Relaxed structures: Cu2CdIn2Se5

In Cu2CdIn2Se5, every Cd atom was replaced by Zn or Hg. Each began in the structure of Cu2CdIn2Se5, and the atoms and the lattice relaxed within its symmetry.

Cu2CdIn2Se5 (Cm), relaxed in SG4 (VASP):
{"group": "Cm", "cell": {"a": 21.494, "b": 4.137, "c": 5.808, "beta": 105.62}, "sites": [["Cd", "2a", 0.0999, 0.5, 0.5812], ["Cu", "2a", 0.0001, 0, 0.9988], ["Cu", "2a", 0.3089, 0.5, 0.7999], ["In", "2a", 0.2061, 0, 0.1802], ["In", "2a", 0.4051, 0, 0.3892], ["Se", "2a", 0.0016, 0.5, 0.2032], ["Se", "2a", 0.0961, 0, 0.8586], ["Se", "2a", 0.2127, 0.5, 0.4676], ["Se", "2a", 0.3054, 0, 0.005], ["Se", "2a", 0.405, 0.5, 0.6675]]}

Cu2ZnIn2Se5 (Cm), relaxed in PBEsol (our DFT code):
{"group": "Cm", "cell": {"a": 21.136, "b": 4.079, "c": 5.72, "beta": 105.67}, "sites": [["Cu", "2a", 0.005, 0, 0.9997], ["Cu", "2a", 0.3052, 0.5, 0.7951], ["In", "2a", 0.2025, 0, 0.1781], ["In", "2a", 0.4082, 0, 0.3948], ["Se", "2a", 0.009, 0.5, 0.2194], ["Se", "2a", 0.0961, 0, 0.8219], ["Se", "2a", 0.2053, 0.5, 0.4706], ["Se", "2a", 0.3052, 0, 0.0119], ["Se", "2a", 0.405, 0.5, 0.6772], ["Zn", "2a", 0.0994, 0.5, 0.5827]]}

Cu2HgIn2Se5 (Cm), relaxed in SG4 (VASP):
{"group": "Cm", "cell": {"a": 21.509, "b": 4.14, "c": 5.824, "beta": 105.58}, "sites": [["Cu", "2a", 0.0002, 0, 0.0031], ["Cu", "2a", 0.1908, 0, 0.2], ["Hg", "2a", 0.4011, 0, 0.4205], ["In", "2a", 0.0952, 0.5, 0.6123], ["In", "2a", 0.2935, 0.5, 0.8169], ["Se", "2a", 0.0949, 0, 0.3338], ["Se", "2a", 0.1945, 0.5, 0.9951], ["Se", "2a", 0.2863, 0, 0.5306], ["Se", "2a", 0.4037, 0.5, 0.1358], ["Se", "2a", 0.4989, 0, 0.8007]]}

Cu2ZnIn2Se5 (Cm), held on the lattice of Cu2CdIn2Se5, relaxed in r2SCAN (our DFT code):
{"group": "Cm", "cell": {"a": 21.647, "b": 4.162, "c": 5.855, "beta": 105.63}, "sites": [["Cu", "2a", 0.005, 0, 0.9998], ["Cu", "2a", 0.3055, 0.5, 0.7948], ["In", "2a", 0.2028, 0, 0.1779], ["In", "2a", 0.4078, 0, 0.3944], ["Se", "2a", 0.0082, 0.5, 0.2248], ["Se", "2a", 0.0978, 0, 0.8245], ["Se", "2a", 0.2047, 0.5, 0.4645], ["Se", "2a", 0.3051, 0, 0.0167], ["Se", "2a", 0.405, 0.5, 0.6717], ["Zn", "2a", 0.099, 0.5, 0.5821]]}

Cu2ZnIn2Se5 (Cm), held on the lattice of Cu2CdIn2Se5, relaxed in PBEsol (our DFT code):
{"group": "Cm", "cell": {"a": 21.487, "b": 4.134, "c": 5.81, "beta": 105.63}, "sites": [["Cu", "2a", 0.005, 0, 0.9994], ["Cu", "2a", 0.3055, 0.5, 0.7948], ["In", "2a", 0.2027, 0, 0.1779], ["In", "2a", 0.4079, 0, 0.3944], ["Se", "2a", 0.0086, 0.5, 0.2209], ["Se", "2a", 0.0965, 0, 0.8239], ["Se", "2a", 0.2054, 0.5, 0.4691], ["Se", "2a", 0.3051, 0, 0.0122], ["Se", "2a", 0.4051, 0.5, 0.6764], ["Zn", "2a", 0.0992, 0.5, 0.5821]]}
